Relaxed structures from a DFT study of Nb6C5 (C2/m)

They can include metastable forms and reference structures, such as a clean host or a free molecule. Learned potentials proposed many of the starting structures, and made any amorphous part.

A crystal (Nb6C5), relaxed in rev-vdW-DF2:
{"group": "C2/m", "cell": {"a": 5.479, "b": 9.472, "c": 5.47, "beta": 109.66}, "sites": [["C", "2d", 0, 0.5, 0.5], ["C", "4g", 0, 0.3353, 0], ["C", "4h", 0, 0.1669, 0.5], ["Nb", "4i", 0.2367, 0.5, 0.2632], ["Nb", "8j", 0.2414, 0.3243, 0.7466]]}
